Relaxed crystal structures

InGa3As4 (I-42m), relaxed in r2SCAN+rVV10:
{"group": "I-42m", "cell": {"a": 5.757, "c": 11.492}, "sites": [["In", "2a", 0, 0, 0], ["Ga", "2b", 0, 0, 0.5], ["Ga", "4d", 0, 0.5, 0.25], ["As", "8i", 0.2627, 0.2627, 0.1299]]}

GaAs (P42/mnm), relaxed in r2SCAN+rVV10:
{"group": "P4_2/mnm", "cell": {"a": 6.891, "c": 3.998}, "sites": [["Ga", "4f", 0.3245, 0.3245, 0], ["As", "4g", 0.3168, 0.6832, 0]]}

GaAs (Pnnm), relaxed in r2SCAN+rVV10:
{"group": "Pnnm", "cell": {"a": 6.765, "b": 6.932, "c": 4}, "sites": [["Ga", "4g", 0.3476, 0.303, 0], ["As", "4g", 0.2902, 0.6567, 0]]}
